Relaxed surfaces of Ti6O7 (Fm-3m)

Miller indices refer to the conventional cell with roughly a = 8.2 Å. A slab's termination, or an adsorbate's site, needn't be the most stable one. Unless it was free, the lattice is the bulk crystal's, which may come from another functional.

A (511) slab (49 O and 42 Ti atoms), relaxed in r2SCAN with the first 35 atoms held:
91
Lattice="5.767 0 0 -2.8835 14.9831 0 0 0 25.6871" pbc="T T F"
Ti 0 6.089 10.934
Ti -1.48 13.633 10.892
Ti 1.48 13.633 10.892
O 2.884 0 11.274
O -1.442 7.492 11.274
O 1.442 7.492 11.274
Ti 2.884 8.894 11.614
Ti 1.403 1.35 11.656
Ti 4.364 1.35 11.656
O 0 2.775 12.059
O 2.884 2.775 12.059
O -1.442 10.266 12.059
O 1.442 10.266 12.059
Ti 1.403 4.199 12.462
Ti 4.364 4.199 12.462
Ti 0 11.639 12.504
O 2.884 5.549 12.844
O -1.442 13.041 12.844
O 1.442 13.041 12.844
Ti 1.403 6.899 13.225
Ti 4.364 6.899 13.225
Ti 2.884 14.443 13.183
O 1.442 0.832 13.628
O 4.325 0.832 13.628
O 0 8.324 13.628
O 2.884 8.324 13.628
Ti -1.403 9.749 14.031
Ti 1.403 9.749 14.031
Ti 2.884 2.205 14.073
O 1.442 3.607 14.413
O 4.325 3.607 14.413
O 2.884 11.099 14.413
Ti 0 5.009 14.753
Ti -1.403 12.449 14.795
Ti 1.403 12.449 14.795
O 0 1.285 7.352
Ti 2.884 10.594 7.771
Ti 1.383 2.556 7.869
Ti 4.382 2.554 7.869
O 0 4.037 7.859
O 2.883 8.751 7.922
O -1.351 11.505 8.13
O 1.352 11.505 8.13
Ti 0 12.912 8.617
Ti 1.447 5.207 8.707
Ti 4.32 5.206 8.707
O 2.884 6.523 8.867
O 0 6.742 8.898
O -1.428 14.163 8.915
O 1.428 14.163 8.915
Ti 0 0.402 9.149
Ti -1.542 8.11 9.342
Ti 1.542 8.11 9.342
O 0 9.426 9.565
O 1.425 1.905 9.656
O 4.342 1.904 9.656
Ti 2.883 3.278 10.029
Ti -1.494 10.792 10.1
Ti 1.494 10.792 10.1
O 1.426 4.664 10.523
O 4.341 4.664 10.523
O 0 12.214 10.483
O 2.884 12.213 10.517
O 1.429 6.434 15.158
O 4.339 6.434 15.158
O 0 13.866 15.175
O 2.884 13.864 15.214
Ti 1.494 0.309 15.591
Ti 4.273 0.309 15.591
Ti 2.884 7.823 15.665
O -1.415 9.212 16.009
O 1.416 9.212 16.01
O 0 1.682 16.124
Ti 1.54 3.006 16.349
Ti 4.226 3.005 16.349
Ti 0 10.739 16.497
O -0.001 4.359 16.799
O 2.883 4.594 16.834
O -1.457 11.932 16.796
O 1.458 11.932 16.796
Ti 1.422 5.899 16.962
Ti 4.344 5.9 16.963
Ti 2.884 13.176 17.086
O -1.532 14.59 17.563
O 1.533 14.59 17.563
O 2.883 2.361 17.77
O 0 7.104 17.814
Ti -1.44 8.574 17.805
Ti 1.442 8.573 17.805
Ti 2.884 0.517 17.916
O 2.884 9.111 18.81

A (100) slab (21 O and 18 Ti atoms), relaxed in r2SCAN with the first 13 atoms held:
39
Lattice="5.767 0 0 0 5.767 0 0 0 24.9495" pbc="T T F"
O 0 0 11.428
O 2.884 0 11.428
Ti 1.48 1.48 11.428
Ti 4.287 1.48 11.428
O 0 2.884 11.428
Ti 1.48 4.287 11.428
Ti 4.287 4.287 11.428
Ti 2.884 2.884 13.412
Ti 0 0 13.522
O 1.442 1.442 13.467
O 4.325 1.442 13.467
O 1.442 4.325 13.467
O 4.325 4.325 13.467
O 2.884 0 7.05
O 0 2.884 7.05
O 2.884 2.884 7.217
Ti 1.402 1.402 7.433
Ti 4.365 1.402 7.433
Ti 1.402 4.365 7.433
Ti 4.365 4.365 7.433
Ti 0 0 9.281
O 1.443 1.443 9.367
O 4.324 1.443 9.367
Ti 2.884 2.884 9.352
O 1.443 4.324 9.367
O 4.324 4.324 9.367
O 2.884 0 15.477
Ti 1.406 1.406 15.547
Ti 4.361 1.406 15.547
O 0 2.884 15.477
O 2.884 2.884 15.524
Ti 1.406 4.361 15.547
Ti 4.361 4.361 15.547
O 1.442 1.442 17.519
O 4.325 1.442 17.519
Ti 2.884 2.884 17.512
O 1.442 4.325 17.519
O 4.325 4.325 17.519
Ti 0 0 17.57

A (110) slab (28 O and 24 Ti atoms), relaxed in r2SCAN:
52
Lattice="5.767 0 0 0 8.1558 0 0 0 26.234" pbc="T T F"
O 3.001 2.747 7.116
O 3.001 5.409 7.116
Ti 1.618 4.078 7.423
Ti 4.379 4.078 7.419
O 0.112 4.078 8.675
O 2.993 0 8.888
Ti 2.993 2.044 8.927
Ti 2.993 6.112 8.927
O 0.11 0 9.077
Ti 1.614 4.078 10.137
Ti 4.373 4.078 10.137
Ti 1.522 0 10.237
Ti 4.465 0 10.235
O 1.54 2.049 10.236
O 4.447 2.049 10.234
O 1.54 6.107 10.236
O 4.447 6.107 10.234
O 2.994 0 11.69
Ti 0.11 1.996 11.727
O 0.11 4.078 11.656
O 2.993 4.078 11.654
Ti 0.11 6.16 11.727
Ti 1.509 0 13.082
Ti 4.477 0 13.081
O 1.552 2.039 13.117
O 4.435 2.039 13.117
O 1.552 6.117 13.117
O 4.435 6.117 13.117
Ti 1.594 4.078 13.153
Ti 4.393 4.078 13.152
Ti 2.994 2.082 14.507
O 0.11 4.078 14.544
Ti 2.994 6.074 14.507
O 0.11 0 14.58
O 2.993 0 14.578
O 1.564 2.029 16
O 4.424 2.029 15.998
Ti 1.582 4.078 15.999
Ti 4.405 4.078 15.997
O 1.564 6.127 16
O 4.424 6.127 15.998
Ti 1.49 0 16.097
Ti 4.497 0 16.097
O 2.994 4.078 17.157
Ti 0.109 2.034 17.307
O 0.109 4.078 17.346
Ti 0.109 6.122 17.307
O 2.995 0 17.559
Ti 1.495 0 18.815
Ti 4.501 0 18.811
O 0.118 1.331 19.118
O 0.118 6.825 19.118

A (111) slab (21 O and 18 Ti atoms), relaxed in r2SCAN with the first 17 atoms held:
39
Lattice="5.767 0 0 -2.8835 4.9944 0 0 0 28.8262" pbc="T T F"
O 0 1.665 12.059
O 2.884 1.665 12.059
O -1.442 4.162 12.059
O 1.442 4.162 12.059
Ti -1.403 2.52 13.268
Ti 1.403 2.52 13.268
Ti 0 4.95 13.268
O 1.442 0.832 14.413
O 4.325 0.832 14.413
O 2.884 3.33 14.413
Ti 0 1.709 15.559
Ti -1.403 4.14 15.559
Ti 1.403 4.14 15.559
O 0 0 16.767
O 2.884 0 16.767
O -1.442 2.497 16.767
O 1.442 2.497 16.767
O 5.766 0.001 7.643
O -0.001 3.33 7.569
Ti 0 1.671 8.638
Ti -1.437 4.159 8.637
Ti 1.436 4.159 8.638
O 2.883 0.04 9.654
O 1.475 2.478 9.654
O 4.29 2.478 9.654
Ti 1.374 0.794 10.854
Ti 4.391 0.794 10.855
Ti 2.883 3.407 10.854
Ti 1.489 0.864 17.956
Ti 4.287 0.854 18.015
Ti 2.88 3.272 17.956
O -1.399 4.137 19.021
O 0.071 1.604 19.181
O 1.53 4.131 19.181
Ti -1.286 2.604 20.221
Ti -0.015 4.806 20.221
Ti 1.618 2.395 20.477
O 1.772 0.769 21.295
O 3.104 3.075 21.295

A (311) slab (35 O and 30 Ti atoms), relaxed in r2SCAN with the first 23 atoms held:
65
Lattice="5.767 0 0 -2.8835 9.5635 0 0 0 26.9293" pbc="T T F"
O 1.442 0.435 11.604
O 4.325 0.435 11.604
O 2.884 5.216 11.604
Ti -1.403 6.486 12.202
Ti 1.403 6.486 12.202
Ti 2.884 1.715 12.268
O 1.442 3.043 12.833
O 4.325 3.043 12.833
O 0 7.825 12.833
O 2.884 7.825 12.833
Ti 0 4.37 13.399
Ti -1.403 9.164 13.465
Ti 1.403 9.164 13.465
O 0 0.869 14.063
O -1.442 5.651 14.063
O 1.442 5.651 14.063
Ti 1.48 2.139 14.661
Ti 4.287 2.139 14.661
Ti 2.884 6.932 14.727
O 0 3.478 15.292
O 2.884 3.478 15.292
O -1.442 8.259 15.292
O 1.442 8.259 15.292
O 2.884 8.787 7.389
Ti 0 1.2 7.517
O 1.496 2.237 7.918
O 4.271 2.237 7.918
O 0 7.184 7.988
Ti 2.884 3.521 8.597
Ti -1.43 8.364 8.645
Ti 1.43 8.364 8.645
O 2.884 0.057 9.101
O 1.455 4.761 9.139
O 4.312 4.761 9.139
Ti 0 5.963 9.53
Ti 1.379 1.315 9.766
Ti 4.388 1.315 9.766
O -1.435 7.364 10.323
O 1.435 7.364 10.323
O 0 2.629 10.411
O 2.884 2.653 10.38
Ti 2.884 8.716 10.931
Ti 1.392 3.971 11.027
Ti 4.375 3.971 11.027
Ti 0 9.519 15.836
Ti 1.492 4.821 15.913
Ti 4.275 4.821 15.913
O 1.459 1.303 16.488
O 4.308 1.303 16.488
O 0 6.07 16.504
Ti 0 2.573 17.214
Ti -1.408 7.345 17.216
Ti 1.408 7.345 17.216
O 0 8.679 17.741
O 1.458 3.887 17.78
O 4.309 3.887 17.78
O 2.884 8.696 17.863
Ti 1.404 0.48 18.209
Ti 4.363 0.48 18.209
Ti 2.884 5.287 18.55
O -1.516 6.444 18.802
O 1.516 6.444 18.802
O 2.884 1.477 19.237
Ti 1.491 2.926 19.405
Ti 4.276 2.926 19.405
